Relaxed point defects in Sn2GeO6 (Pbcn)

Each is one defect in a periodic cell, named by the atoms that it adds and removes. Nearby atoms may have rearranged, and its site needn't be the most stable one. Unless it was free, the lattice is the bulk crystal's, which may come from another functional.

O in place of one Ge atom (Ge15O97Sn32, charge -4), loosely relaxed in r2SCAN:
144
Lattice="0 0 -10.171 9.1773 0 -5.0855 0 -16.8334 0" pbc="T T T"
Sn 6.899 -13.039 -13.971
Sn 9.167 -4.675 -13.977
O 5.476 -11.846 -13.191
O 5.833 -3.33 -13.151
O 5.693 -0.671 -13.183
O 5.702 -9.075 -13.139
O 5.827 -14.647 -13.017
O 5.628 -6.223 -13.012
O 7.901 -2.169 -12.399
O 8.036 -16.191 -12.268
O 7.951 -13.573 -12.3
O 7.822 -10.844 -12.29
O 8.132 -5.034 -12.263
O 7.97 -7.699 -12.221
Ge 6.885 -14.913 -11.463
Sn 9.143 -12.068 -11.499
Sn 6.922 -9.369 -11.455
Sn 9.173 -0.893 -11.45
Ge 2.261 -14.952 -11.417
Sn 4.562 -12.111 -11.409
Sn 2.32 -9.261 -11.436
Ge 4.607 -6.52 -11.423
Sn 6.877 -3.719 -11.44
Sn 4.581 -0.889 -11.441
O 1.141 -16.278 -10.628
O 5.693 -16.156 -10.631
O 5.868 -13.48 -10.642
O 1.639 -11.461 -10.553
O 5.773 -7.734 -10.621
O 1.227 -7.612 -10.639
O 1.009 -5.003 -10.614
O 5.615 -5.046 -10.611
O 1.1 -13.777 -10.543
O 1.251 -2.192 -10.478
O 5.837 -2.17 -10.486
O 5.611 -10.57 -10.435
O 0.947 -10.159 -10.342
O 3.3 -14.66 -9.861
O 7.875 -14.691 -9.859
O 8.127 -6.206 -9.866
O 3.557 -6.25 -9.844
O 8.171 -11.807 -9.681
O 3.466 -9.106 -9.695
O 8.002 -9.081 -9.679
O 3.322 -3.343 -9.72
O 7.901 -3.335 -9.721
O 3.465 -0.684 -9.701
O 8.044 -0.682 -9.709
O 3.819 -11.947 -9.544
Sn 0.003 -15.886 -8.923
Sn 4.55 -15.887 -8.891
Sn 9.157 -15.906 -8.899
Sn 6.867 -13.093 -8.905
Sn 2.201 -13.012 -8.939
Ge 4.637 -10.323 -8.853
Ge 9.172 -10.336 -8.868
Sn 6.891 -7.509 -8.883
Sn 4.578 -4.701 -8.898
Sn 9.167 -4.691 -8.896
Ge 2.278 -1.899 -8.9
Ge 6.862 -1.895 -8.902
Sn 2.272 -7.55 -8.839
O 1.246 -3.319 -8.062
O 5.83 -3.329 -8.073
O 1.107 -0.679 -8.1
O 5.689 -0.67 -8.099
O 5.801 -9.073 -8.042
O 1.275 -14.692 -7.942
O 5.837 -14.666 -7.944
O 5.754 -11.721 -7.949
O 1.212 -8.919 -7.93
O 1.044 -6.152 -7.911
O 5.65 -6.186 -7.934
O 1.232 -11.767 -7.844
O 3.639 -10.563 -7.288
O 8.19 -10.584 -7.293
O 3.312 -2.171 -7.316
O 7.895 -2.177 -7.323
O 3.444 -16.173 -7.155
O 8.039 -16.186 -7.163
O 7.919 -13.569 -7.223
O 3.347 -13.536 -7.205
O 8.014 -7.687 -7.179
O 3.565 -5.018 -7.174
O 8.142 -5.023 -7.182
O 3.459 -7.681 -7.132
Ge 2.269 -14.872 -6.363
Ge 6.86 -14.917 -6.35
Sn 2.273 -9.354 -6.37
Ge 0.001 -6.522 -6.363
Sn 2.283 -3.72 -6.351
Sn 6.869 -3.72 -6.354
Sn 4.568 -0.903 -6.359
Sn 9.158 -0.928 -6.356
Sn 4.567 -12.165 -6.349
Sn 9.138 -12.214 -6.314
Sn 6.916 -9.354 -6.289
Ge 4.589 -6.496 -6.35
Ge 9.161 -6.498 -6.331
O 5.686 -16.181 -5.557
O 5.711 -7.681 -5.553
O 1.11 -16.164 -5.544
O 1.209 -13.51 -5.5
O 5.799 -13.537 -5.508
O 1.163 -7.68 -5.501
O 1.01 -5.022 -5.524
O 5.598 -5.018 -5.521
O 5.573 -10.601 -5.363
O 1.255 -2.164 -5.397
O 5.836 -2.166 -5.398
O 0.998 -10.556 -5.342
O 3.301 -14.656 -4.759
O 7.827 -14.732 -4.756
O 8.049 -11.836 -4.76
O 3.524 -6.182 -4.761
O 8.11 -6.148 -4.781
O 3.48 -11.748 -4.668
O 7.927 -8.933 -4.688
O 3.391 -9.074 -4.623
O 3.321 -3.328 -4.633
O 7.9 -3.321 -4.638
O 3.459 -0.671 -4.612
O 8.047 -0.685 -4.619
Sn 4.586 -15.889 -3.822
Sn 2.257 -13.093 -3.807
Ge 4.572 -10.313 -3.807
Sn 2.277 -7.488 -3.818
Sn 6.88 -7.528 -3.832
Sn 4.58 -4.691 -3.8
Ge 2.283 -1.893 -3.813
Ge 6.873 -1.892 -3.815
O 0.994 -11.796 -2.971
O 1.183 -9.064 -2.997
O 1.254 -3.332 -2.987
O 1.098 -0.686 -3.013
O 1.268 -14.698 -2.855
O 1.041 -6.19 -2.832
O 3.546 -10.562 -2.226
O 3.315 -2.161 -2.225
O 3.458 -16.159 -2.085
O 3.428 -7.7 -2.092
O 3.567 -5.04 -2.077
O 3.247 -13.456 -2.041
Sn 2.29 -3.721 -1.271

O in place of one Ge atom (Ge15O97Sn32, charge -1, atomic moments summing to 0.9 μB), loosely relaxed in r2SCAN:
144
Lattice="0 0 -10.171 9.1773 0 -5.0855 0 -16.8334 0" pbc="T T T"
Ge 6.882 -1.907 -13.981
O 8.688 -10.068 -13.889
Sn 6.821 -7.413 -13.936
O 5.611 -11.777 -13.182
O 5.765 -9.06 -13.192
O 5.71 -0.678 -13.181
O 5.842 -3.343 -13.142
O 5.842 -14.655 -13.027
O 5.589 -6.188 -12.966
O 7.999 -10.56 -12.559
O 7.91 -2.183 -12.399
O 8.052 -16.158 -12.26
O 7.906 -13.473 -12.297
O 8.132 -5.067 -12.261
O 7.98 -7.709 -12.241
Ge 6.884 -14.915 -11.455
Sn 4.592 -12.146 -11.462
Sn 6.828 -9.259 -11.421
Ge 4.541 -6.494 -11.404
Sn 2.279 -3.716 -11.426
Sn 6.876 -3.729 -11.428
Sn 4.59 -0.907 -11.444
Sn 9.174 -0.91 -11.446
O 1.126 -16.193 -10.64
O 5.714 -16.158 -10.639
O 1.231 -13.56 -10.618
O 5.855 -13.486 -10.623
O 1.213 -10.763 -10.601
O 1.162 -7.755 -10.616
O 5.745 -7.695 -10.602
O 1.019 -5.063 -10.602
O 5.594 -5.046 -10.594
O 5.62 -10.579 -10.497
O 1.255 -2.18 -10.471
O 5.849 -2.176 -10.474
O 3.324 -14.66 -9.878
O 7.923 -14.654 -9.885
O 8.108 -11.718 -9.866
O 8.141 -6.224 -9.854
O 3.533 -6.221 -9.828
O 3.637 -11.816 -9.709
O 3.439 -9.088 -9.716
O 7.997 -9.059 -9.73
O 7.908 -3.351 -9.714
O 3.319 -3.343 -9.715
O 3.471 -0.675 -9.709
O 8.057 -0.679 -9.709
Sn 0.001 -15.919 -8.913
Sn 4.586 -15.9 -8.905
Sn 2.269 -13.085 -8.925
Sn 6.921 -13.081 -8.926
Ge 4.575 -10.333 -8.912
Sn 2.302 -7.517 -8.867
Sn 6.895 -7.481 -8.87
Sn 0.004 -4.687 -8.88
Sn 4.581 -4.678 -8.874
Sn 9.172 -4.69 -8.88
Ge 2.295 -1.892 -8.895
Ge 6.882 -1.897 -8.896
O 5.679 -11.74 -8.056
O 5.76 -9.078 -8.116
O 1.256 -3.332 -8.063
O 5.847 -3.338 -8.054
O 1.115 -0.68 -8.093
O 5.709 -0.675 -8.098
O 5.872 -14.653 -7.97
O 1.089 -11.818 -8.045
O 1.275 -14.695 -7.949
O 1.246 -8.912 -7.942
O 1.068 -6.173 -7.902
O 5.652 -6.205 -7.907
O 8.155 -10.579 -7.373
O 3.595 -10.6 -7.322
O 3.323 -2.177 -7.318
O 7.913 -2.187 -7.315
O 3.473 -16.177 -7.174
O 8.057 -16.171 -7.182
O 3.351 -13.531 -7.219
O 7.944 -13.498 -7.223
O 8.138 -5.086 -7.166
O 8.001 -7.775 -7.114
O 3.497 -7.71 -7.131
O 3.596 -5.03 -7.137
Ge 2.298 -14.934 -6.377
Ge 6.887 -14.921 -6.388
Sn 0.065 -12.152 -6.437
Sn 4.586 -12.177 -6.383
Sn 6.843 -9.404 -6.411
Sn 2.332 -9.323 -6.354
Sn 2.284 -3.72 -6.353
Sn 4.594 -0.917 -6.363
Sn 9.174 -0.916 -6.362
Ge 0.03 -6.51 -6.347
Ge 4.619 -6.503 -6.326
Sn 6.882 -3.734 -6.348
O 1.124 -16.174 -5.553
O 5.716 -16.18 -5.565
O 5.799 -13.55 -5.546
O 1.26 -13.521 -5.534
O 5.818 -7.762 -5.523
O 1.19 -7.702 -5.507
O 5.657 -5.091 -5.472
O 1.029 -5.046 -5.506
O 1.004 -10.562 -5.443
O 5.58 -10.577 -5.405
O 1.257 -2.176 -5.389
O 5.846 -2.195 -5.387
O 7.91 -11.827 -4.884
O 3.323 -14.672 -4.788
O 7.889 -14.702 -4.792
O 3.545 -11.771 -4.673
O 8.163 -6.271 -4.741
O 3.583 -6.242 -4.742
O 3.424 -9.082 -4.616
O 7.91 -3.362 -4.631
O 3.317 -3.339 -4.638
O 3.473 -0.683 -4.624
O 8.058 -0.694 -4.622
O 8.002 -9.146 -4.481
Ge 0.007 -10.325 -3.863
Sn 0.001 -15.911 -3.824
Sn 4.596 -15.918 -3.831
Sn 2.292 -13.117 -3.832
Sn 6.877 -13.123 -3.849
Ge 4.58 -10.331 -3.82
Sn 2.297 -7.507 -3.789
Sn 4.563 -4.666 -3.794
Ge 2.29 -1.895 -3.811
O 0.962 -11.817 -3.088
O 1.174 -9.096 -3.036
O 1.255 -3.344 -2.975
O 1.116 -0.68 -3.01
O 1.283 -14.682 -2.866
O 1.021 -6.242 -2.83
O 3.582 -10.586 -2.262
O 3.322 -2.179 -2.23
O 3.474 -16.161 -2.089
O 3.31 -13.477 -2.106
O 3.404 -7.739 -2.052
O 3.523 -5.06 -2.084
Ge 2.287 -14.935 -1.273
Sn 0.039 -12.115 -1.259
Sn 2.265 -9.373 -1.262
Ge 0.014 -6.529 -1.247

O in place of one Ge atom (Ge15O97Sn32, charge -3, atomic moments summing to 0.9 μB), loosely relaxed in r2SCAN:
144
Lattice="0 0 -10.171 9.1773 0 -5.0855 0 -16.8334 0" pbc="T T T"
Sn 9.167 -15.913 -13.986
Sn 6.922 -13.056 -13.968
Sn 9.169 -4.681 -13.977
O 5.5 -11.85 -13.213
O 5.699 -0.679 -13.179
O 5.72 -9.089 -13.148
O 5.839 -3.335 -13.148
O 5.854 -14.665 -13.027
O 5.631 -6.221 -13.014
O 7.907 -2.18 -12.4
O 8.041 -16.206 -12.257
O 7.964 -13.581 -12.294
O 7.843 -10.847 -12.293
O 8.137 -5.045 -12.262
O 7.974 -7.711 -12.223
Ge 6.889 -14.929 -11.465
Sn 9.169 -12.076 -11.511
Sn 6.922 -9.376 -11.454
Sn 2.349 -9.262 -11.464
Ge 2.283 -14.921 -11.435
Sn 4.581 -12.13 -11.44
Ge 4.611 -6.515 -11.427
Sn 6.88 -3.727 -11.438
Sn 4.583 -0.903 -11.441
Sn 9.176 -0.916 -11.44
O 1.329 -10.84 -10.66
O 1.235 -7.664 -10.667
O 1.122 -16.19 -10.632
O 5.698 -16.164 -10.635
O 1.234 -13.558 -10.592
O 5.859 -13.487 -10.641
O 5.762 -7.748 -10.627
O 5.621 -5.056 -10.607
O 1.022 -5.031 -10.607
O 1.259 -2.179 -10.477
O 5.843 -2.177 -10.482
O 5.594 -10.587 -10.444
O 3.326 -14.671 -9.867
O 7.881 -14.697 -9.866
O 8.13 -6.216 -9.865
O 3.558 -6.253 -9.847
O 3.616 -11.834 -9.686
O 8.198 -11.821 -9.676
O 0.725 -10.012 -9.668
O 3.412 -9.1 -9.704
O 8.005 -9.095 -9.684
O 3.323 -3.347 -9.722
O 7.909 -3.34 -9.723
O 3.462 -0.685 -9.702
O 8.05 -0.687 -9.703
Sn 4.57 -15.915 -8.89
Sn 9.16 -15.912 -8.893
Sn 2.282 -13.117 -8.877
Sn 6.878 -13.109 -8.923
Ge 4.594 -10.336 -8.878
Sn 6.88 -7.517 -8.902
Sn 4.581 -4.702 -8.898
Sn 9.169 -4.693 -8.895
Ge 2.285 -1.908 -8.893
Ge 6.871 -1.905 -8.897
Sn 2.271 -7.532 -8.839
O 5.772 -9.092 -8.074
O 1.253 -3.331 -8.061
O 5.84 -3.339 -8.072
O 1.107 -0.69 -8.094
O 5.695 -0.684 -8.093
O 1.178 -11.844 -7.954
O 5.661 -11.777 -8.032
O 1.298 -14.735 -7.94
O 5.846 -14.679 -7.95
O 1.216 -8.893 -7.872
O 1.044 -6.163 -7.91
O 5.648 -6.197 -7.938
O 3.597 -10.596 -7.311
O 8.184 -10.572 -7.296
O 3.318 -2.18 -7.313
O 7.905 -2.177 -7.317
O 3.457 -16.189 -7.151
O 8.038 -16.189 -7.164
O 3.378 -13.563 -7.18
O 7.915 -13.574 -7.236
O 8.004 -7.697 -7.193
O 3.566 -5.03 -7.176
O 8.15 -5.033 -7.178
O 3.465 -7.693 -7.135
Ge 6.86 -14.929 -6.351
Ge 0 -6.528 -6.357
Ge 4.592 -6.491 -6.353
Sn 6.878 -3.722 -6.354
Sn 9.171 -0.916 -6.354
Ge 2.279 -14.917 -6.344
Sn 4.583 -12.167 -6.343
Sn 9.11 -12.217 -6.34
Sn 2.312 -9.341 -6.331
Sn 6.879 -9.336 -6.323
Ge 9.16 -6.509 -6.341
Sn 2.288 -3.728 -6.347
Sn 4.576 -0.917 -6.35
O 5.71 -7.685 -5.554
O 1.111 -16.177 -5.535
O 5.699 -16.185 -5.547
O 1.229 -13.513 -5.519
O 5.812 -13.544 -5.51
O 1.169 -7.688 -5.488
O 1.015 -5.034 -5.521
O 5.607 -5.025 -5.522
O 5.557 -10.588 -5.396
O 1.261 -2.174 -5.389
O 5.845 -2.174 -5.392
O 1.02 -10.573 -5.348
O 3.301 -14.67 -4.756
O 7.889 -14.7 -4.781
O 8 -11.816 -4.808
O 3.53 -6.183 -4.766
O 8.127 -6.173 -4.782
O 3.488 -11.75 -4.675
O 7.903 -8.938 -4.715
O 3.403 -9.07 -4.601
O 3.327 -3.332 -4.633
O 7.909 -3.328 -4.637
O 3.464 -0.676 -4.609
O 8.052 -0.685 -4.619
Sn 4.59 -15.898 -3.814
Sn 2.261 -13.095 -3.82
Ge 0 -10.342 -3.789
Ge 4.586 -10.321 -3.814
Sn 2.285 -7.477 -3.811
Sn 6.877 -7.524 -3.824
Sn 4.586 -4.69 -3.802
Ge 2.289 -1.899 -3.808
Ge 6.877 -1.901 -3.81
O 1.18 -9.071 -2.982
O 1.256 -3.338 -2.984
O 1.109 -0.681 -3.005
O 1.027 -11.789 -2.941
O 1.259 -14.679 -2.849
O 1.041 -6.198 -2.83
O 3.562 -10.58 -2.242
O 3.317 -2.171 -2.224
O 3.46 -16.162 -2.08
O 3.302 -13.485 -2.093
O 3.445 -7.703 -2.104
O 3.569 -5.046 -2.079
Sn 2.289 -3.728 -1.268

O in place of one Ge atom (Ge15O97Sn32, charge +1, atomic moments summing to 0.8 μB), loosely relaxed in r2SCAN:
144
Lattice="0 0 -10.171 9.1773 0 -5.0855 0 -16.8334 0" pbc="T T T"
Sn 9.172 -15.919 -14.001
Sn 9.175 -4.69 -13.992
O 5.593 -11.791 -13.172
O 5.831 -9.105 -13.206
O 5.853 -3.34 -13.163
O 5.707 -0.669 -13.192
O 5.853 -14.641 -13.028
O 5.614 -6.213 -13.03
O 7.922 -2.182 -12.423
O 8.056 -16.169 -12.268
O 7.942 -13.515 -12.286
O 7.957 -10.762 -12.286
O 8.021 -7.773 -12.267
O 8.147 -5.092 -12.283
Ge 6.885 -14.937 -11.46
Ge 4.607 -6.47 -11.453
Sn 6.896 -3.717 -11.459
Sn 4.591 -0.916 -11.463
Sn 9.102 -12.153 -11.368
Sn 4.591 -12.146 -11.445
Sn 6.881 -9.319 -11.413
O 1.121 -16.172 -10.647
O 5.708 -16.159 -10.648
O 1.235 -13.52 -10.615
O 5.865 -13.47 -10.63
O 1.306 -10.818 -10.586
O 1.128 -7.798 -10.586
O 5.759 -7.721 -10.641
O 1.048 -5.098 -10.606
O 5.636 -5.055 -10.619
O 5.582 -10.564 -10.466
O 1.252 -2.19 -10.486
O 5.853 -2.179 -10.488
O 3.335 -14.676 -9.893
O 7.907 -14.649 -9.875
O 3.57 -6.2 -9.889
O 8.157 -6.24 -9.87
O 3.602 -11.799 -9.693
O 3.351 -9.101 -9.667
O 7.993 -9.07 -9.672
O 3.321 -3.343 -9.745
O 7.916 -3.345 -9.742
O 3.464 -0.68 -9.729
O 8.054 -0.671 -9.723
O 8.123 -11.757 -9.65
Sn 2.318 -13.149 -8.958
Sn 4.586 -15.941 -8.914
Sn 9.165 -15.915 -8.908
Sn 6.85 -13.126 -8.891
Ge 4.587 -10.331 -8.885
Ge 9.167 -10.302 -8.855
Sn 6.885 -7.469 -8.898
Sn 2.354 -7.444 -8.925
Sn 4.597 -4.652 -8.908
Sn 9.174 -4.676 -8.91
Ge 2.289 -1.9 -8.916
Ge 6.883 -1.894 -8.912
O 0.595 -10.386 -8.532
O 5.728 -9.058 -8.116
O 1.259 -3.358 -8.081
O 5.854 -3.336 -8.074
O 1.122 -0.669 -8.103
O 5.701 -0.68 -8.097
O 5.644 -11.737 -8.035
O 1.156 -9.275 -7.982
O 1.012 -6.308 -7.959
O 5.598 -6.228 -7.952
O 5.817 -14.661 -7.943
O 1.244 -14.616 -7.949
O 1.181 -11.622 -7.94
O 3.575 -10.58 -7.295
O 8.164 -10.542 -7.277
O 3.321 -2.183 -7.338
O 7.917 -2.182 -7.338
O 8.044 -16.173 -7.182
O 3.454 -16.148 -7.179
O 3.289 -13.456 -7.202
O 7.896 -13.526 -7.207
O 3.384 -7.763 -7.166
O 7.988 -7.733 -7.154
O 3.523 -5.084 -7.22
O 8.144 -5.065 -7.192
Ge 6.867 -14.951 -6.366
Ge 2.286 -14.919 -6.364
Sn 6.811 -9.328 -6.399
Ge 0.004 -6.529 -6.355
Ge 4.572 -6.484 -6.368
Ge 9.16 -6.503 -6.357
Sn 2.287 -3.721 -6.366
Sn 6.886 -3.717 -6.363
Sn 0 -0.911 -6.368
Sn 4.575 -0.919 -6.362
Sn 9.173 -0.919 -6.37
Sn 4.588 -12.168 -6.341
Sn 9.092 -12.167 -6.316
Sn 2.389 -9.362 -6.214
O 5.693 -16.176 -5.561
O 1.109 -16.14 -5.563
O 5.718 -7.717 -5.569
O 1.255 -13.452 -5.535
O 5.812 -13.529 -5.527
O 1.192 -7.763 -5.549
O 1.035 -5.083 -5.54
O 5.602 -5.049 -5.547
O 0.997 -10.575 -5.368
O 5.602 -10.585 -5.393
O 1.257 -2.176 -5.403
O 5.85 -2.18 -5.4
O 7.889 -14.697 -4.795
O 3.31 -14.629 -4.788
O 3.543 -6.208 -4.786
O 8.13 -6.235 -4.785
O 8.095 -11.809 -4.682
O 3.519 -11.724 -4.656
O 7.973 -9.029 -4.695
O 3.322 -3.327 -4.663
O 7.914 -3.355 -4.649
O 3.458 -0.661 -4.634
O 8.059 -0.683 -4.635
O 3.466 -9.049 -4.541
Sn 4.588 -15.9 -3.83
Sn 2.279 -13.085 -3.802
Sn 6.906 -13.099 -3.838
Ge 4.623 -10.34 -3.795
Sn 2.292 -7.451 -3.803
Sn 6.849 -7.464 -3.823
Sn 4.581 -4.651 -3.831
Ge 2.289 -1.887 -3.824
Ge 6.882 -1.894 -3.826
O 1.187 -9.06 -3.006
O 1.262 -3.347 -2.998
O 1.114 -0.669 -3.017
O 1.258 -14.654 -2.864
O 1.012 -11.755 -2.94
O 1.025 -6.226 -2.834
O 3.32 -2.177 -2.25
O 3.589 -10.571 -2.228
O 3.467 -16.157 -2.101
O 3.31 -13.472 -2.094
O 3.418 -7.706 -2.065
O 3.556 -5.055 -2.118
Ge 2.285 -14.946 -1.296
Sn 2.321 -9.3 -1.3
Sn 2.286 -3.724 -1.282

O in place of one Sn atom (Ge16O97Sn31, charge +2, atomic moments summing to 1.6 μB), loosely relaxed in r2SCAN:
144
Lattice="0 0 -10.171 9.1773 0 -5.0855 0 -16.8334 0" pbc="T T T"
Sn 6.881 -7.495 -13.982
Ge 6.906 -1.976 -13.959
Sn 6.91 -13.043 -13.903
O 5.765 -9.091 -13.18
O 5.621 -11.735 -13.148
O 5.837 -3.342 -13.124
O 5.804 -0.65 -13.12
O 5.88 -14.623 -13.027
O 5.624 -6.236 -13.015
O 8.138 -10.616 -12.415
O 7.92 -2.217 -12.382
O 8.008 -7.758 -12.256
O 8.144 -5.087 -12.267
O 7.861 -16.193 -12.173
O 7.899 -13.495 -12.183
Ge 6.781 -14.876 -11.36
Sn 4.588 -12.08 -11.446
Sn 6.887 -9.327 -11.444
Ge 4.589 -6.518 -11.443
Sn 6.89 -3.757 -11.415
Sn 4.592 -0.943 -11.436
O 1.331 -16.21 -10.732
O 1.282 -13.486 -10.716
O 5.648 -16.141 -10.605
O 5.801 -13.456 -10.578
O 1.171 -7.759 -10.63
O 5.762 -7.75 -10.632
O 1.036 -5.085 -10.617
O 5.621 -5.08 -10.601
O 1.04 -10.616 -10.474
O 5.636 -10.591 -10.453
O 1.266 -2.206 -10.503
O 5.863 -2.175 -10.465
O 3.291 -14.625 -9.858
O 3.556 -6.238 -9.869
O 8.146 -6.244 -9.866
O 7.873 -14.669 -9.81
O 3.342 -3.347 -9.758
O 8.155 -11.765 -9.726
O 3.558 -11.733 -9.742
O 3.413 -9.092 -9.707
O 8.005 -9.091 -9.711
O 7.915 -3.351 -9.704
O 3.412 -0.672 -9.741
O 8.074 -0.678 -9.727
O 0.008 -15.321 -8.976
Sn 2.269 -13.041 -8.992
Sn 9.175 -15.954 -8.9
Sn 4.51 -15.938 -8.906
Sn 6.894 -13.074 -8.893
Ge 0 -10.303 -8.902
Ge 4.584 -10.297 -8.884
Sn 2.299 -7.496 -8.902
Sn 6.881 -7.496 -8.9
Sn 0.003 -4.73 -8.898
Sn 4.588 -4.692 -8.895
Ge 2.281 -1.972 -8.924
Ge 6.895 -1.904 -8.894
O 0.873 -14.584 -8.219
O 1.062 -0.741 -8.206
O 1.025 -11.779 -8.074
O 5.601 -11.797 -8.055
O 1.179 -9.102 -8.094
O 5.763 -9.099 -8.084
O 1.275 -3.396 -8.079
O 5.836 -3.325 -8.055
O 5.692 -0.646 -8.085
O 5.773 -14.635 -7.959
O 1.032 -6.259 -7.925
O 5.623 -6.238 -7.93
O 3.547 -10.636 -7.32
O 8.129 -10.606 -7.334
O 3.308 -2.182 -7.335
O 7.899 -2.145 -7.297
O 3.404 -16.186 -7.158
O 3.217 -13.562 -7.239
O 7.904 -13.525 -7.167
O 3.422 -7.757 -7.172
O 8.002 -7.756 -7.169
O 3.556 -5.075 -7.187
O 8.147 -5.077 -7.19
O 8.106 -16.123 -7.078
Ge 6.8 -14.958 -6.479
Sn 4.588 -12.189 -6.359
Sn 9.158 -12.127 -6.373
Sn 2.299 -9.334 -6.365
Sn 6.877 -9.334 -6.351
Ge 0 -6.526 -6.352
Ge 4.589 -6.517 -6.358
Sn 6.89 -3.745 -6.362
Sn 4.593 -0.973 -6.357
Sn 0.015 -0.928 -6.445
Sn 0.015 -12.131 -6.347
Sn 2.291 -3.745 -6.349
Sn 9.157 -0.924 -6.266
Ge 2.387 -14.961 -6.228
O 1.056 -16.114 -5.654
O 5.77 -16.181 -5.553
O 1.275 -13.527 -5.558
O 5.953 -13.555 -5.482
O 1.176 -7.757 -5.545
O 5.758 -7.756 -5.543
O 1.033 -5.076 -5.522
O 5.623 -5.074 -5.526
O 1.048 -10.609 -5.387
O 5.627 -10.634 -5.398
O 5.872 -2.181 -5.371
O 1.284 -2.14 -5.413
O 3.405 -14.638 -4.75
O 8.148 -6.259 -4.787
O 3.558 -6.237 -4.784
O 3.575 -11.797 -4.663
O 3.344 -3.324 -4.656
O 8.262 -14.566 -4.589
O 8.149 -11.771 -4.646
O 3.415 -9.099 -4.632
O 7.999 -9.1 -4.623
O 7.905 -3.4 -4.632
O 3.496 -0.648 -4.622
O 8.117 -0.744 -4.506
Sn 4.669 -15.94 -3.803
Sn 2.281 -13.072 -3.825
Ge 0.001 -10.297 -3.818
Ge 4.595 -10.296 -3.832
Sn 2.298 -7.494 -3.817
Sn 0.003 -4.703 -3.813
Sn 4.591 -4.69 -3.817
Ge 2.287 -1.904 -3.813
O 1.02 -11.763 -2.994
O 1.174 -9.091 -3.007
O 1.268 -3.349 -3.007
O 1.111 -0.671 -2.981
O 1.303 -14.667 -2.917
O 1.034 -6.244 -2.846
O 3.541 -10.591 -2.265
O 3.325 -2.172 -2.246
O 3.526 -16.145 -2.102
O 3.377 -13.457 -2.143
O 3.417 -7.751 -2.085
O 3.559 -5.078 -2.111
Ge 2.388 -14.872 -1.36
Sn 2.292 -9.327 -1.272
Ge 0.002 -6.526 -1.274
Sn 2.291 -3.753 -1.294
